Relaxed structures from a DFT study of CH3C adsorbed on Ru/Si-terminated CsCl-type RuSi(110)

They can include metastable forms and reference structures, such as a clean host or a free molecule. Learned potentials proposed many of the starting structures, and made any amorphous part.

A slab (C2H3Ru32Si32), relaxed in rev-vdW-DF2 with the first 32 atoms held:
69
Lattice="10.1525 0 0 -3.3842 9.5719 0 0 0 22.5" pbc="T T F"
Ru 0.846 1.196 6
Si 3.384 1.196 6
Ru 5.922 1.196 6
Si 8.46 1.196 6
Si 0 3.59 6
Ru 2.538 3.59 6
Si 5.076 3.59 6
Ru 7.614 3.59 6
Ru -0.846 5.982 6
Si 1.692 5.982 6
Ru 4.23 5.982 6
Si 6.768 5.982 6
Si -1.692 8.375 6
Ru 0.846 8.375 6
Si 3.384 8.375 6
Ru 5.922 8.375 6
Si 0 0 8.072
Ru 2.538 0 8.072
Si 5.076 0 8.072
Ru 7.614 0 8.072
Ru -0.846 2.393 8.072
Si 1.692 2.393 8.072
Ru 4.23 2.393 8.072
Si 6.768 2.393 8.072
Si -1.692 4.786 8.072
Ru 0.846 4.786 8.072
Si 3.384 4.786 8.072
Ru 5.922 4.786 8.072
Ru -2.538 7.179 8.072
Si 0 7.179 8.072
Ru 2.538 7.179 8.072
Si 5.076 7.179 8.072
Ru 0.83 1.208 10.073
Ru 5.92 1.187 10.09
Si -0.005 3.581 10.143
Ru 2.554 3.59 10.091
Ru 7.623 3.595 10.089
Ru 4.235 5.967 10.091
Si 3.39 8.383 10.144
Ru 5.906 8.387 10.073
Si 3.382 1.207 10.168
Si 8.46 1.197 10.193
Si 5.095 3.576 10.188
Ru -0.826 5.99 10.15
Si 1.7 5.977 10.182
Si 6.758 5.981 10.168
Si -1.724 8.398 10.165
Ru 0.846 8.354 10.15
Ru 2.491 0.075 12.107
Ru -0.82 2.427 12.119
Ru 4.251 2.359 12.131
Ru 5.961 4.777 12.131
Ru 7.527 7.199 12.107
Ru 4.207 9.535 12.12
Si 10.125 0.02 12.231
Si 6.785 2.381 12.24
Ru 0.946 4.736 12.166
Si 3.483 4.716 12.214
Ru 2.62 7.101 12.165
Si -1.654 4.823 12.265
Si -0.238 7.346 12.308
Si 1.671 9.524 12.265
Si 1.71 2.421 12.365
Si 5.056 7.152 12.365
C 1.01 6.465 13.334
C 1.128 6.385 14.825
H 1.997 5.78 15.13
H 0.224 5.927 15.265
H 1.241 7.392 15.266

A slab (C2H3Ru32Si32), relaxed in rev-vdW-DF2 with the first 32 atoms held:
69
Lattice="10.1525 0 0 -3.3842 9.5719 0 0 0 22.5" pbc="T T F"
Ru 0.846 1.196 6
Si 3.384 1.196 6
Ru 5.922 1.196 6
Si 8.46 1.196 6
Si 0 3.59 6
Ru 2.538 3.59 6
Si 5.076 3.59 6
Ru 7.614 3.59 6
Ru -0.846 5.982 6
Si 1.692 5.982 6
Ru 4.23 5.982 6
Si 6.768 5.982 6
Si -1.692 8.375 6
Ru 0.846 8.375 6
Si 3.384 8.375 6
Ru 5.922 8.375 6
Si 0 0 8.072
Ru 2.538 0 8.072
Si 5.076 0 8.072
Ru 7.614 0 8.072
Ru -0.846 2.393 8.072
Si 1.692 2.393 8.072
Ru 4.23 2.393 8.072
Si 6.768 2.393 8.072
Si -1.692 4.786 8.072
Ru 0.846 4.786 8.072
Si 3.384 4.786 8.072
Ru 5.922 4.786 8.072
Ru -2.538 7.179 8.072
Si 0 7.179 8.072
Ru 2.538 7.179 8.072
Si 5.076 7.179 8.072
Ru 0.845 1.197 10.096
Ru 5.922 1.196 10.085
Ru 2.538 3.59 10.094
Ru 7.614 3.59 10.094
Ru -0.845 5.984 10.084
Ru 4.23 5.982 10.096
Ru 0.847 8.376 10.096
Ru 5.923 8.375 10.094
Si 3.385 1.19 10.18
Si 8.463 1.193 10.185
Si 0.004 3.589 10.184
Si 5.072 3.591 10.185
Si 1.691 5.988 10.181
Si 6.765 5.986 10.184
Si -1.686 8.377 10.18
Si 3.378 8.374 10.181
Ru 2.534 0.002 12.127
Ru 4.23 2.376 12.122
Ru 9.305 2.394 12.121
Ru 0.845 4.802 12.123
Ru 5.925 4.784 12.123
Ru -2.522 7.183 12.122
Ru 2.541 7.176 12.128
Ru 4.216 9.565 12.122
Si -0.003 0.029 12.259
Si 6.717 2.317 12.289
Si 1.663 2.386 12.26
Si 3.414 4.793 12.261
Si -1.642 4.854 12.285
Si 5.08 7.147 12.261
Si 0.019 7.206 12.289
Si 1.673 9.545 12.29
C 7.601 3.594 13.369
C 7.591 3.605 14.885
H 8.36 2.927 15.288
H 6.615 3.276 15.278
H 7.791 4.613 15.281

A slab (C2H3Ru32Si32), relaxed in rev-vdW-DF2 with the first 32 atoms held:
69
Lattice="10.1525 0 0 -3.3842 9.5719 0 0 0 22.5" pbc="T T F"
Ru 0.846 1.196 6
Si 3.384 1.196 6
Ru 5.922 1.196 6
Si 8.46 1.196 6
Si 0 3.59 6
Ru 2.538 3.59 6
Si 5.076 3.59 6
Ru 7.614 3.59 6
Ru -0.846 5.982 6
Si 1.692 5.982 6
Ru 4.23 5.982 6
Si 6.768 5.982 6
Si -1.692 8.375 6
Ru 0.846 8.375 6
Si 3.384 8.375 6
Ru 5.922 8.375 6
Si 0 0 8.072
Ru 2.538 0 8.072
Si 5.076 0 8.072
Ru 7.614 0 8.072
Ru -0.846 2.393 8.072
Si 1.692 2.393 8.072
Ru 4.23 2.393 8.072
Si 6.768 2.393 8.072
Si -1.692 4.786 8.072
Ru 0.846 4.786 8.072
Si 3.384 4.786 8.072
Ru 5.922 4.786 8.072
Ru -2.538 7.179 8.072
Si 0 7.179 8.072
Ru 2.538 7.179 8.072
Si 5.076 7.179 8.072
Ru 0.851 1.181 10.091
Si 0.006 3.597 10.143
Ru 2.522 3.6 10.073
Ru -0.849 5.973 10.09
Ru 4.214 5.994 10.073
Ru 0.854 8.381 10.089
Si 3.379 8.367 10.143
Ru 5.938 8.376 10.091
Si 3.374 1.195 10.168
Ru 5.943 1.204 10.15
Si 8.468 1.19 10.182
Si 5.044 3.612 10.165
Ru 7.614 3.567 10.151
Si 1.691 5.983 10.193
Si 6.766 5.993 10.169
Si -1.674 8.362 10.188
Ru 4.144 2.413 12.107
Ru 0.822 4.749 12.119
Ru 5.874 4.861 12.107
Ru -2.517 7.145 12.131
Ru 2.564 7.213 12.119
Ru -0.807 9.563 12.131
Ru -0.765 2.315 12.165
Si 3.356 4.805 12.231
Si 0.017 7.167 12.24
Si -3.285 9.502 12.214
Ru 4.33 9.521 12.165
Si 5.114 0.036 12.265
Si 6.532 2.56 12.309
Si 8.439 4.738 12.265
Si 1.672 2.366 12.365
Si 5.095 7.206 12.365
C 7.779 1.677 13.335
C 7.896 1.59 14.825
H 8.747 0.958 15.128
H 6.979 1.16 15.267
H 8.042 2.592 15.267
